Relaxed structures from a DFT study of Zn on Ga's site at the As core of the 30° Shockley partial in GaAs (F-43m)

They can include metastable forms and reference structures, such as a clean host or a free molecule. Learned potentials proposed many of the starting structures, and made any amorphous part.

The defect in the dipole's cell (As288Ga287Zn, charge -1, net moment 0.1 μB), relaxed in r2SCAN:
576
Lattice="21.4436 -19.6645 0.9696 20.3312 19.6645 -0.8532 0 0 16.0337" pbc="T T T"
As 12.494 9.408 -0.362
Ga 28.727 10.237 -0.28
As 17.179 6.118 -0.19
As 24.15 6.123 -0.154
Ga 19.5 6.93 -0.154
Ga 26.456 6.942 -0.204
As 19.484 9.389 -0.164
As 26.428 9.393 -0.206
Ga 14.826 10.214 -0.236
Ga 21.801 10.205 -0.156
As 14.854 12.676 -0.205
Ga 24.214 3.671 -0.101
As 21.811 12.662 -0.117
Ga 17.185 13.486 -0.131
Ga 24.125 13.483 -0.141
As 24.164 15.939 -0.057
As 17.248 15.942 -0.042
Ga 19.578 16.774 -0.014
As 12.685 -0.452 0.129
Ga 15.006 0.382 0.05
Ga 26.858 -2.859 0.233
Ga 12.934 -2.869 0.291
As 31.643 -3.582 0.394
Ga 10.685 -6.173 0.492
Ga 31.625 -6.065 0.494
As 10.655 -3.729 0.527
As 8.383 -6.994 0.609
Ga 6.15 -2.912 0.747
Ga 34 -2.806 0.862
As 6.286 -0.447 0.952
Ga 4.011 0.421 0.996
As 41.2 -0.426 1.107
Ga 38.92 0.414 1.167
As 4.238 2.878 1.219
As 34.166 -0.365 1.285
Ga 6.594 3.689 1.292
As 6.643 6.149 1.381
Ga 34.49 3.747 1.508
As 34.528 6.188 1.538
Ga 8.989 6.935 1.554
Ga 11.329 10.257 1.614
As 11.373 2.765 1.688
As 32.19 2.994 1.677
As 13.669 6.104 1.717
Ga 29.907 6.994 1.673
As 29.892 9.43 1.695
Ga 13.705 3.632 1.788
As 27.619 6.133 1.791
Ga 15.998 6.927 1.799
As 15.992 9.39 1.781
As 22.957 9.385 1.844
Ga 18.318 10.205 1.837
Ga 25.267 10.198 1.809
As 25.258 12.646 1.849
As 18.425 2.852 1.893
As 25.378 2.854 1.908
Ga 20.736 3.665 1.91
Ga 27.676 3.678 1.85
As 20.675 6.119 1.856
Ga 22.986 6.932 1.851
As 18.336 12.664 1.875
Ga 20.657 13.484 1.896
As 16.289 -0.427 2.023
As 23.215 -0.422 2.04
As 30.042 -0.407 1.953
Ga 18.577 0.401 2.017
Ga 25.514 0.401 2.005
As 20.706 15.941 1.982
Ga 23.023 16.777 1.965
As 18.729 -16.788 2.213
Ga 21.044 -15.958 2.182
As 21.042 -3.688 2.18
Ga 16.404 -2.876 2.188
Ga 23.353 -2.874 2.185
Ga 11.628 0.343 2.212
As 21.11 -13.502 2.256
Ga 16.501 -12.67 2.312
Ga 23.433 -12.685 2.267
As 16.505 -10.222 2.332
As 23.454 -10.228 2.292
Ga 18.814 -9.407 2.289
Ga 25.78 -9.417 2.339
As 18.791 -6.955 2.266
As 25.77 -6.958 2.307
Ga 14.165 -6.169 2.331
Ga 21.102 -6.141 2.253
As 14.118 -3.724 2.265
As 28.051 -3.677 2.282
Ga 30.372 -2.82 2.32
Ga 11.884 -9.463 2.433
As 11.877 -7.033 2.434
Ga 28.094 -6.134 2.377
Ga 32.17 0.654 2.38
As 30.45 -10.251 2.484
As 32.792 -6.93 2.534
Ga 7.232 -6.212 2.64
Ga 9.532 -3.014 2.619
As 7.228 -3.776 2.731
Ga 35.134 -6.149 2.757
As 35.189 -3.691 2.846
Ga 37.544 -2.89 2.941
As 2.818 -0.42 2.965
Ga 0.54 0.42 3.026
Ga 7.348 0.414 3.014
As 37.786 -0.437 3.157
As 9.527 -0.626 3.264
Ga 35.504 0.366 3.255
As 7.758 2.843 3.308
As 35.616 2.854 3.464
Ga 10.158 3.585 3.618
As 10.154 6.074 3.594
Ga 33.38 6.996 3.561
As 12.491 9.404 3.645
Ga 31.084 3.849 3.692
As 31.051 6.262 3.683
Ga 12.486 6.926 3.693
Ga 28.733 10.21 3.725
As 14.941 2.844 3.827
As 28.84 2.862 3.843
As 17.19 6.126 3.818
Ga 26.459 6.942 3.802
As 19.486 9.391 3.843
As 26.428 9.389 3.802
Ga 14.823 10.216 3.773
As 14.845 12.682 3.805
As 21.909 2.85 3.926
Ga 17.252 3.672 3.88
Ga 24.212 3.666 3.906
As 24.153 6.12 3.854
Ga 19.508 6.936 3.854
Ga 21.802 10.206 3.852
As 21.807 12.66 3.89
Ga 17.177 13.487 3.883
Ga 24.119 13.479 3.867
As 24.144 15.932 3.947
As 19.747 -0.418 4.042
Ga 15.203 0.4 4.036
Ga 22.045 0.397 4.03
Ga 28.912 0.382 3.977
As 17.233 15.944 3.979
Ga 19.562 16.777 4.001
As 12.96 -0.468 4.121
As 26.627 -0.421 4.052
As 22.184 -16.783 4.181
Ga 17.578 -15.964 4.235
Ga 24.52 -15.956 4.196
As 17.573 -3.691 4.199
As 24.531 -3.692 4.215
Ga 19.872 -2.869 4.172
As 17.642 -13.507 4.302
As 24.588 -13.499 4.275
Ga 19.954 -12.685 4.268
Ga 26.927 -12.696 4.349
As 19.969 -10.229 4.292
Ga 15.349 -9.414 4.348
Ga 22.286 -9.413 4.292
As 15.328 -6.968 4.331
As 22.269 -6.958 4.268
Ga 17.63 -6.142 4.271
Ga 24.589 -6.147 4.295
Ga 12.988 -2.926 4.283
Ga 26.848 -2.865 4.25
As 13.045 -10.234 4.433
As 26.954 -10.229 4.36
As 29.297 -6.931 4.409
As 31.657 -3.582 4.4
Ga 29.287 -9.407 4.463
Ga 10.737 -6.311 4.474
Ga 31.628 -6.066 4.5
As 10.757 -3.906 4.488
As 8.398 -7.019 4.614
Ga 6.112 -2.893 4.756
Ga 34.037 -2.845 4.857
Ga 32.25 0.65 4.864
As 6.157 -0.429 4.952
Ga 3.919 0.436 5.004
As 41.159 -0.422 5.139
Ga 38.869 0.413 5.211
As 4.226 2.881 5.23
As 34.374 -0.431 5.283
Ga 6.601 3.663 5.316
As 6.644 6.129 5.395
Ga 34.509 3.752 5.485
As 34.536 6.19 5.544
As 32.226 2.974 5.642
Ga 8.989 6.922 5.567
Ga 11.326 10.253 5.623
As 11.428 2.797 5.688
As 13.687 6.124 5.723
Ga 29.903 7.004 5.716
As 29.894 9.437 5.722
As 9.587 -0.636 5.825
Ga 13.742 3.662 5.796
Ga 27.668 3.683 5.83
As 27.616 6.138 5.802
Ga 16.012 6.94 5.807
As 15.999 9.399 5.788
Ga 18.323 10.208 5.845
Ga 25.274 10.206 5.817
As 30.237 -0.35 5.949
As 18.438 2.856 5.907
As 25.372 2.855 5.917
Ga 20.745 3.67 5.922
As 20.681 6.124 5.865
Ga 22.992 6.937 5.858
As 22.963 9.39 5.851
As 18.34 12.664 5.882
As 25.27 12.656 5.851
Ga 20.658 13.484 5.904
Ga 18.606 0.406 6.046
Ga 25.48 0.401 6.04
As 20.706 15.939 5.987
Ga 23.02 16.775 5.972
As 16.327 -0.423 6.068
As 23.192 -0.424 6.061
Ga 11.785 0.377 6.068
As 18.715 -16.787 6.228
Ga 21.034 -15.957 6.196
As 21.039 -3.688 6.193
Ga 16.422 -2.875 6.203
Ga 23.349 -2.874 6.198
As 21.105 -13.501 6.268
Ga 16.507 -12.668 6.32
Ga 23.428 -12.682 6.28
As 16.507 -10.222 6.345
As 23.453 -10.224 6.302
Ga 18.815 -9.406 6.301
As 18.791 -6.955 6.28
As 25.776 -6.949 6.316
Ga 14.171 -6.168 6.345
Ga 21.101 -6.141 6.264
As 14.139 -3.72 6.289
As 28.072 -3.656 6.287
Ga 30.399 -2.783 6.319
Ga 25.781 -9.411 6.35
Ga 28.103 -6.118 6.384
Ga 9.584 -3.027 6.444
As 30.449 -10.261 6.491
Ga 11.89 -9.467 6.467
As 11.889 -7.041 6.475
As 32.788 -6.933 6.545
Ga 7.244 -6.187 6.635
As 7.259 -3.747 6.707
Ga 35.128 -6.149 6.776
As 35.174 -3.689 6.882
Ga 7.504 0.36 6.899
Ga 37.524 -2.878 6.962
As 2.8 -0.426 6.985
Ga 0.537 0.424 7.041
As 37.704 -0.417 7.21
Ga 35.409 0.446 7.342
As 7.815 2.801 7.307
As 35.597 2.905 7.487
Ga 10.195 3.574 7.637
As 10.166 6.068 7.598
Ga 33.379 6.977 7.576
Ga 31.083 3.727 7.68
As 31.071 6.177 7.683
Ga 12.492 6.929 7.702
As 12.495 9.407 7.652
Ga 28.731 10.247 7.732
As 14.941 2.853 7.839
As 28.81 2.884 7.842
As 17.193 6.13 7.827
Ga 26.459 6.946 7.813
As 26.433 9.398 7.81
Ga 14.827 10.214 7.781
As 14.853 12.676 7.812
Ga 28.993 0.44 7.914
As 21.915 2.853 7.94
Ga 17.253 3.674 7.89
Ga 24.217 3.675 7.917
As 24.154 6.127 7.864
Ga 19.511 6.94 7.862
As 19.49 9.396 7.852
Ga 21.807 10.211 7.86
As 21.815 12.667 7.897
Ga 17.184 13.486 7.887
Ga 24.129 13.491 7.87
As 24.172 15.944 7.944
As 26.691 -0.409 8.032
Ga 15.135 0.402 8.037
As 17.246 15.942 7.978
Ga 19.575 16.774 8.008
As 12.862 -0.434 8.115
As 19.754 -0.418 8.07
Ga 22.042 0.401 8.055
As 22.186 -16.782 8.188
Ga 24.521 -15.954 8.207
As 17.573 -3.692 8.219
As 24.537 -3.684 8.223
Ga 19.872 -2.87 8.188
Ga 17.578 -15.957 8.252
As 17.64 -13.5 8.316
As 24.589 -13.498 8.285
Ga 19.953 -12.682 8.282
As 19.97 -10.225 8.304
Ga 22.287 -9.41 8.303
As 15.326 -6.97 8.348
As 22.271 -6.954 8.278
Ga 17.627 -6.143 8.285
Ga 24.592 -6.141 8.303
Ga 12.96 -2.889 8.272
Ga 26.856 -2.857 8.252
Ga 26.929 -12.699 8.358
As 26.954 -10.232 8.366
Ga 15.346 -9.418 8.361
As 29.294 -6.931 8.415
As 31.642 -3.582 8.411
As 13.045 -10.248 8.458
Ga 29.286 -9.406 8.466
Ga 10.717 -6.197 8.463
Ga 31.623 -6.065 8.51
As 10.697 -3.767 8.468
As 8.4 -6.983 8.617
Ga 6.15 -2.871 8.748
Ga 33.999 -2.806 8.88
As 6.282 -0.414 8.91
Ga 4.005 0.415 8.972
As 41.191 -0.427 9.15
Ga 38.912 0.414 9.2
As 4.245 2.871 9.226
As 34.165 -0.365 9.305
Ga 6.623 3.639 9.31
As 6.655 6.117 9.39
Ga 34.49 3.749 9.533
As 34.529 6.19 9.568
Ga 8.992 6.933 9.561
Ga 11.329 10.258 9.628
As 11.419 2.793 9.71
As 32.19 2.996 9.696
As 13.687 6.126 9.732
Ga 29.908 7.005 9.69
As 29.892 9.443 9.711
As 9.462 -0.573 9.762
Ga 13.728 3.66 9.809
As 27.621 6.139 9.809
Ga 16.011 6.942 9.816
As 16.001 9.402 9.798
Ga 25.273 10.211 9.823
As 18.431 2.858 9.918
As 25.379 2.858 9.927
Ga 20.739 3.671 9.93
Ga 27.676 3.682 9.868
As 20.68 6.125 9.874
Ga 22.991 6.939 9.868
As 22.964 9.392 9.86
Ga 18.325 10.213 9.853
As 18.344 12.672 9.892
As 25.271 12.66 9.857
Ga 20.665 13.49 9.911
As 30.043 -0.406 9.97
Ga 25.513 0.404 10.028
As 20.722 15.947 9.997
Ga 23.044 16.781 9.974
As 16.292 -0.416 10.064
As 23.213 -0.419 10.069
Ga 11.647 0.344 10.102
Ga 18.576 0.406 10.05
As 18.727 -16.788 10.234
Ga 21.041 -15.957 10.203
As 21.041 -3.685 10.207
Ga 16.395 -2.867 10.209
Ga 23.352 -2.871 10.207
As 21.109 -13.502 10.277
Ga 16.501 -12.667 10.336
Ga 23.432 -12.684 10.29
As 23.453 -10.227 10.311
Ga 18.813 -9.404 10.312
As 18.789 -6.952 10.293
As 25.77 -6.958 10.324
Ga 14.156 -6.146 10.348
Ga 21.1 -6.138 10.275
As 14.106 -3.701 10.288
As 28.051 -3.677 10.299
Ga 30.371 -2.819 10.337
As 16.504 -10.218 10.359
Ga 25.78 -9.416 10.356
Ga 28.094 -6.134 10.394
Ga 32.169 0.656 10.398
As 30.451 -10.252 10.492
Ga 11.875 -9.422 10.465
As 11.859 -6.981 10.468
As 32.793 -6.929 10.549
Ga 9.539 -2.867 10.476
Ga 7.243 -6.179 10.643
As 7.262 -3.745 10.712
Ga 35.134 -6.148 10.774
As 35.19 -3.69 10.865
Ga 37.546 -2.891 10.962
As 2.871 -0.419 10.983
Ga 7.603 0.38 10.956
Ga 0.577 0.419 11.054
As 37.784 -0.439 11.186
Ga 35.503 0.364 11.279
As 7.812 2.834 11.329
As 35.619 2.851 11.484
Ga 10.187 3.623 11.638
As 10.164 6.103 11.595
Ga 33.374 7.018 11.583
Ga 31.084 3.854 11.709
As 31.05 6.27 11.699
Ga 12.493 6.944 11.706
As 12.498 9.419 11.66
Ga 28.736 10.233 11.738
As 17.189 6.129 11.836
Ga 26.461 6.951 11.819
As 26.431 9.401 11.817
Ga 14.829 10.226 11.79
As 14.851 12.689 11.822
As 14.925 2.85 11.85
As 21.907 2.852 11.948
As 28.841 2.866 11.859
Ga 17.235 3.671 11.899
Ga 24.211 3.669 11.925
As 24.155 6.124 11.871
Ga 19.507 6.938 11.87
As 19.49 9.395 11.86
Ga 21.807 10.211 11.868
As 21.818 12.668 11.905
Ga 17.185 13.492 11.9
Ga 24.132 13.491 11.877
Ga 15.087 0.391 12.035
Ga 28.914 0.384 11.995
As 17.246 15.948 11.996
As 24.177 15.947 11.957
Ga 19.579 16.778 12.018
As 12.825 -0.429 12.114
As 19.727 -0.414 12.079
As 26.63 -0.42 12.07
Ga 22.031 0.399 12.058
As 22.197 -16.784 12.194
Ga 24.535 -15.963 12.205
As 17.555 -3.68 12.227
As 24.533 -3.692 12.233
Ga 19.858 -2.866 12.195
Ga 17.58 -15.965 12.255
As 17.645 -13.507 12.321
As 24.597 -13.504 12.29
Ga 19.956 -12.685 12.288
As 19.971 -10.229 12.311
Ga 22.288 -9.413 12.311
As 22.27 -6.958 12.286
Ga 17.618 -6.131 12.293
Ga 24.59 -6.146 12.312
Ga 12.939 -2.857 12.283
Ga 26.849 -2.865 12.268
Ga 26.938 -12.704 12.354
As 26.958 -10.235 12.37
Ga 15.342 -9.395 12.369
As 15.312 -6.948 12.355
As 29.299 -6.934 12.423
As 31.657 -3.582 12.416
As 13.034 -10.205 12.46
Ga 29.29 -9.41 12.475
Ga 10.696 -6.155 12.48
Ga 31.629 -6.066 12.516
As 10.662 -3.718 12.479
As 8.395 -6.991 12.624
Ga 6.161 -2.887 12.751
Ga 34.036 -2.846 12.874
As 6.362 -0.428 12.931
Ga 32.248 0.651 12.882
Ga 4.064 0.416 12.992
As 41.185 -0.422 13.16
Ga 38.888 0.412 13.23
As 4.253 2.875 13.235
As 34.368 -0.433 13.302
Ga 6.614 3.672 13.308
As 6.654 6.137 13.402
Ga 34.509 3.753 13.5
As 34.537 6.192 13.554
Ga 8.997 6.931 13.575
Ga 11.33 10.257 13.64
As 11.389 2.826 13.681
As 32.226 2.976 13.657
As 13.686 6.138 13.738
Ga 29.904 7.014 13.731
As 29.888 9.451 13.736
Ga 13.687 3.675 13.8
Ga 27.669 3.687 13.845
As 27.617 6.143 13.817
Ga 16.009 6.946 13.823
As 16.002 9.405 13.805
Ga 25.267 10.199 13.834
As 18.418 2.852 13.926
As 25.373 2.857 13.934
Ga 20.731 3.663 13.941
As 20.673 6.118 13.883
Ga 22.985 6.932 13.875
As 22.957 9.385 13.869
Ga 18.326 10.212 13.861
As 25.257 12.647 13.87
As 18.348 12.669 13.898
Ga 20.668 13.489 13.919
As 30.238 -0.35 13.966
Zn 11.682 0.44 14.041
As 20.727 15.945 14.004
Ga 23.049 16.78 13.985
As 16.227 -0.412 14.092
As 23.193 -0.424 14.078
Ga 18.535 0.4 14.067
Ga 25.481 0.402 14.057
As 18.725 -16.788 14.244
Ga 21.045 -15.961 14.21
As 21.037 -3.688 14.208
Ga 16.377 -2.861 14.222
Ga 23.347 -2.875 14.214
As 21.112 -13.504 14.283
Ga 16.507 -12.665 14.335
Ga 23.436 -12.686 14.294
As 23.458 -10.227 14.317
Ga 18.815 -9.404 14.316
As 18.789 -6.953 14.294
As 25.779 -6.952 14.33
Ga 21.099 -6.14 14.28
As 14.081 -3.686 14.303
As 28.075 -3.659 14.304
Ga 30.4 -2.783 14.336
As 16.506 -10.217 14.357
Ga 25.785 -9.413 14.361
Ga 14.144 -6.133 14.364
Ga 28.106 -6.122 14.4
As 30.452 -10.254 14.507
Ga 11.867 -9.402 14.478
As 11.84 -6.956 14.486
Ga 9.515 -2.97 14.543
As 9.564 -0.583 14.489
As 32.791 -6.93 14.562
Ga 7.229 -6.208 14.653
As 7.23 -3.777 14.733
Ga 35.131 -6.147 14.793
As 35.176 -3.688 14.897
Ga 37.528 -2.878 14.976
As 2.89 -0.419 14.983
Ga 0.6 0.417 15.045
Ga 7.47 0.411 15.044
As 37.705 -0.417 15.221
As 7.774 2.85 15.339
Ga 35.41 0.446 15.354
As 35.6 2.904 15.498
Ga 10.168 3.591 15.614
As 10.156 6.082 15.623
Ga 33.376 6.981 15.578
Ga 31.083 3.728 15.694
As 31.07 6.178 15.696
Ga 12.486 6.93 15.717
As 14.897 2.839 15.844
Ga 28.994 0.44 15.93
As 28.81 2.884 15.857
Ga 17.22 3.657 15.907
As 26.694 -0.41 16.046
As 21.91 2.85 15.954
As 19.738 -0.421 16.069
Ga 22.032 0.397 16.063
As 22.2 -16.785 16.202
Ga 24.534 -15.962 16.213
As 17.561 -3.691 16.222
As 24.54 -3.687 16.237
Ga 19.863 -2.873 16.198
Ga 17.581 -15.958 16.265
As 17.642 -13.501 16.328
As 24.596 -13.504 16.298
Ga 19.956 -12.683 16.294
As 19.972 -10.227 16.316
Ga 22.29 -9.411 16.316
As 15.318 -6.966 16.349
As 22.273 -6.955 16.291
Ga 17.622 -6.142 16.295
Ga 24.594 -6.144 16.317
Ga 26.932 -12.692 16.363
As 13.04 -10.242 16.446
As 26.956 -10.227 16.38
Ga 15.343 -9.414 16.37
As 29.296 -6.932 16.434
Ga 29.289 -9.407 16.484
